Relaxed structures from a DFT study of these cases:
- the reaction SiH3(NSi2H6) → SiH2(NSi2H6)* + H* at a full inhibitor layer of aniline (bound by aniline → C6H6N* + ½ H2; 2.0 per nm²) on bare W(110)
- SiH3(NSi2H6) adsorbed on a full inhibitor layer of aniline (bound by aniline → C6H6N* + ½ H2; 2.0 per nm²), less one molecule per cell, on bare W(110)
- the reaction SiH3(NSi2H6) → SiH2(NSi2H6)* + H* at a full inhibitor layer of aniline (bound by aniline → C6H6N* + ½ H2; 2.0 per nm²), less one molecule per cell, on bare W(110)

They can include metastable forms and reference structures, such as a clean host or a free molecule. Learned potentials proposed many of the starting structures, and made any amorphous part.

A slab (C12H21N3Si3W84), relaxed in r2SCAN+rVV10 with the first 42 atoms held:
123
Lattice="12.9382 0 0 -5.9863 11.47 0 0 0 25" pbc="T T F"
W 3.862 0.273 6
W 11.586 0.819 6
W 6.373 1.365 6
W 1.159 1.912 6
W 8.883 2.458 6
W 3.669 3.004 6
W -1.545 3.55 6
W 6.179 4.096 6
W 0.965 4.643 6
W 8.69 5.189 6
W 3.476 5.735 6
W -1.738 6.281 6
W 5.986 6.827 6
W 0.772 7.374 6
W 8.497 7.92 6
W 3.283 8.466 6
W -1.931 9.012 6
W 5.793 9.558 6
W 0.579 10.104 6
W -4.635 10.651 6
W 3.09 11.197 6
W 0 0 8.235
W 7.724 0.546 8.235
W 2.51 1.092 8.235
W 10.235 1.639 8.235
W 5.021 2.185 8.235
W -0.193 2.731 8.235
W 7.531 3.277 8.235
W 2.317 3.823 8.235
W 10.042 4.37 8.235
W 4.828 4.916 8.235
W -0.386 5.462 8.235
W 7.338 6.008 8.235
W 2.124 6.554 8.235
W -3.09 7.101 8.235
W 4.635 7.647 8.235
W -0.579 8.193 8.235
W 7.145 8.739 8.235
W 1.931 9.285 8.235
W -3.283 9.832 8.235
W 4.441 10.378 8.235
W -0.772 10.924 8.235
W 6.381 1.334 10.443
W 8.871 2.475 10.445
W 0.946 4.629 10.445
W 3.848 0.286 10.474
W 11.589 0.826 10.478
W 1.163 1.913 10.507
W 3.684 3.008 10.502
W -1.561 3.556 10.49
W 6.186 4.078 10.451
W 8.7 5.211 10.468
W 3.463 5.729 10.473
W -1.746 6.286 10.452
W 5.971 6.811 10.478
W 0.773 7.377 10.471
W 8.487 7.935 10.467
W 3.304 8.474 10.474
W -1.93 9.015 10.466
W 5.793 9.572 10.494
W 0.582 10.082 10.455
W -4.635 10.673 10.461
W 3.092 11.19 10.488
W 7.498 3.235 12.515
W 7.711 0.536 12.619
W 2.124 6.563 12.609
W 4.683 7.628 12.64
W 7.162 8.696 12.596
W -0.716 10.931 12.623
W 2.558 1.083 12.706
W 10.175 1.653 12.675
W 5.006 2.164 12.695
W 2.257 3.906 12.71
W 10.069 4.37 12.732
W -0.415 5.455 12.689
W 7.363 5.991 12.654
W -3.132 7.111 12.707
W -0.621 8.144 12.684
W 1.952 9.282 12.719
W -3.267 9.849 12.654
W 4.463 10.401 12.737
W -5.947 11.437 12.737
W -0.168 2.713 12.761
W 4.969 4.892 12.751
H 9.033 5.797 13.821
N 3.771 1.801 14.431
N 10.036 3.032 14.442
H -0.516 4.954 14.38
H -0.878 10.886 14.439
C 2.8 5.418 14.547
C 4.179 6.013 14.544
H 1.867 8.891 14.5
H -3.021 10.055 14.5
C 10.512 0.666 14.75
C 11.027 2.046 14.673
C 3.848 3.201 14.669
Si -2.575 8.485 14.743
Si 0.361 9.771 14.667
C 5.526 11.061 14.741
C 2.63 3.973 14.82
H 4.244 7.083 14.84
C 0.397 1.266 14.917
C -0.513 2.399 14.91
C 5.151 3.783 14.901
C 5.315 5.2 14.948
H 9.192 2.855 14.978
Si -0.518 6.636 15
N -0.777 8.423 14.954
C 6.916 11.381 14.977
H 4.194 1.203 15.136
H 2.056 6.027 15.067
H 5.215 10.081 15.117
H 5.969 3.136 15.202
H 9.605 0.504 15.328
H 1.408 1.46 15.256
H 6.204 5.651 15.376
H -5.356 10.633 15.384
H -0.298 3.234 15.569
H 1.899 3.651 15.557
H -1.683 6.232 15.844
H 0.664 6.515 15.91
H 0.757 10.364 15.978
H -3.166 8.415 16.114
